Relaxed structures: I-42d CuGaSe2(110) on Fm-3m HgF2(110)

1 cell of CuGaSe2(110) on 2 of HgF2(110), with [1-1-1] along [1-1-2]; the film is strained by +0.4% and −1.0% in the plane and +0.2% along its normal. The learned potential PET-MAD placed the film on the substrate, for up to three pairs of terminations. DFT then relaxed up to 6 Å on each side of the interface, with the rest of the substrate held and the rest of the film rigid, and the same atoms of each slab alone.

The interface (12 Cu, 48 F, 12 Ga, 24 Hg and 24 Se atoms), relaxed in r2SCAN+rVV10:
120
Lattice="3.9174 5.54 0 -3.9174 5.54 0 0 0 60.48" pbc="T T F"
F 0.389 1.44 7.239
F -0.393 4.096 7.247
F 0.389 6.98 7.239
F -0.393 9.636 7.247
Hg -1.959 8.306 7.359
Hg 1.958 8.306 7.359
Hg -0.005 5.534 9.294
Hg 3.913 5.534 9.294
F -2.151 4.19 9.373
F 1.766 4.19 9.373
F -1.769 6.873 9.367
F 2.148 6.872 9.367
F 0.07 1.396 11.324
Hg -1.957 2.77 11.328
F -0.071 4.145 11.326
F 0.07 6.936 11.324
Hg -1.957 8.31 11.328
F -0.071 9.685 11.326
Hg 0 0 13.277
F -1.959 4.155 13.277
F 1.959 4.155 13.277
Hg 0 5.54 13.277
F -1.959 6.925 13.277
F 1.959 6.925 13.277
F 0 1.385 15.236
Hg -1.959 2.77 15.236
Hg 1.959 2.77 15.236
F 0 4.155 15.236
F 0 6.925 15.236
F 0 9.695 15.236
Hg 0 0 17.195
F -1.959 4.155 17.195
F 1.959 4.155 17.195
Hg 0 5.54 17.195
F -1.959 6.925 17.195
F 1.959 6.925 17.195
F 0 1.385 19.153
Hg -1.959 2.77 19.153
Hg 1.959 2.77 19.153
F 0 4.155 19.153
F 0 6.925 19.153
F 0 9.695 19.153
Hg 0 0 21.112
F -1.959 4.155 21.112
F 1.959 4.155 21.112
Hg 0 5.54 21.112
F -1.959 6.925 21.112
F 1.959 6.925 21.112
F 0 1.385 23.071
Hg -1.959 2.77 23.071
Hg 1.959 2.77 23.071
F 0 4.155 23.071
F 0 6.925 23.071
F 0 9.695 23.071
F -1.957 4.22 24.911
Hg -0.01 0.022 24.987
F 1.958 4.158 25.022
Hg 0.009 5.555 24.992
F 1.951 6.921 25.099
F -1.952 6.971 25.296
Hg -1.957 2.872 26.853
F -0.14 4.317 26.941
F 0.146 9.858 26.925
Hg 1.95 2.834 27.032
F -0.112 1.475 27.314
F 0.102 7.02 27.356
F 1.985 4.267 28.625
F -2.01 3.769 29.01
Hg -3.87 5.605 28.994
Hg -0.034 5.623 29.022
F -2.014 7.143 29.415
F 2.022 6.979 29.974
Ga -1.901 3.066 30.813
Cu 1.864 2.885 30.955
Se 0.056 4.381 31.205
Se -0.099 9.819 31.178
Se -1.982 7.127 33.008
Se 1.901 7.24 33.034
Ga -0.105 0.27 33.093
Cu 0.005 5.797 33.12
Cu -2.012 2.985 35.017
Ga 1.917 2.98 35.002
Se -0.067 4.38 35.035
Se -0.033 9.931 35.063
Cu -0.045 0.231 37.013
Ga -0.044 5.768 37.009
Se -2.017 7.165 37.024
Se 1.93 7.168 36.989
Ga -2.001 2.997 38.991
Cu 1.913 3.003 38.988
Se -0.029 4.399 39.01
Se -0.058 9.935 38.975
Ga -0.044 0.228 40.973
Cu -0.045 5.771 40.977
Se -1.988 7.168 40.953
Se 1.9 7.165 40.988
Se -0.058 4.395 42.939
Cu -2.005 3.003 42.952
Ga 1.917 2.997 42.955
Se -0.029 9.938 42.974
Cu -0.045 0.231 44.94
Ga -0.044 5.768 44.936
Se 1.93 7.168 44.917
Se -2.017 7.165 44.952
Ga -2.001 2.997 46.919
Cu 1.913 3.003 46.916
Se -0.029 4.399 46.938
Se -0.058 9.935 46.903
Ga -0.019 0.218 48.897
Cu -0.055 5.771 48.918
Se 1.914 7.15 48.925
Se -1.991 7.19 48.878
Ga 1.877 3.061 50.874
Se -0.153 4.357 50.861
Se 0.009 9.884 50.854
Cu 1.875 8.266 51.076
Cu -0.12 0.66 52.267
Ga 0.084 6.259 52.29
Se -1.997 7.28 52.875
Se 1.949 7.226 53.221

The strained slab of I-42d CuGaSe2(110) alone (12 Cu, 12 Ga and 24 Se atoms), relaxed in r2SCAN+rVV10:
48
Lattice="3.9174 5.54 0 -3.9174 5.54 0 0 0 35.84" pbc="T T F"
Se -0.008 4.453 6.663
Se -0.038 10.046 7.01
Cu 1.84 3.428 7.617
Ga -1.874 3.486 7.593
Cu -0.087 5.493 8.807
Ga -0.086 0.289 9.009
Se -1.951 7.111 9.031
Se 1.802 7.125 9.021
Cu -2.016 2.999 10.965
Ga 1.941 2.988 10.986
Se -0.047 4.377 10.959
Se -0.033 9.959 11.005
Se 1.929 7.166 12.945
Cu -0.046 0.229 12.969
Ga -0.045 5.766 12.964
Se -2.018 7.164 12.98
Ga -2.002 2.996 14.947
Cu 1.912 3.001 14.944
Se -0.059 9.933 14.931
Se -0.03 4.397 14.966
Ga -0.045 0.226 16.928
Cu -0.046 5.769 16.932
Se -1.989 7.166 16.909
Se 1.899 7.164 16.944
Cu -2.006 3.001 18.908
Ga 1.916 2.995 18.91
Se -0.059 4.393 18.895
Se -0.03 9.937 18.929
Cu -0.046 0.229 20.896
Ga -0.045 5.766 20.892
Se -2.018 7.164 20.908
Se 1.929 7.166 20.873
Ga -2.002 2.996 22.874
Cu 1.912 3.001 22.872
Se -0.03 4.397 22.893
Se -0.059 9.933 22.858
Se -1.992 7.188 24.834
Ga -0.02 0.216 24.853
Cu -0.056 5.77 24.873
Se 1.913 7.148 24.881
Ga 1.876 3.059 26.83
Se -0.154 4.355 26.817
Se 0.008 9.882 26.809
Cu 1.874 8.265 27.032
Cu -0.121 0.658 28.223
Ga 0.083 6.257 28.246
Se -1.998 7.278 28.831
Se 1.948 7.224 29.177
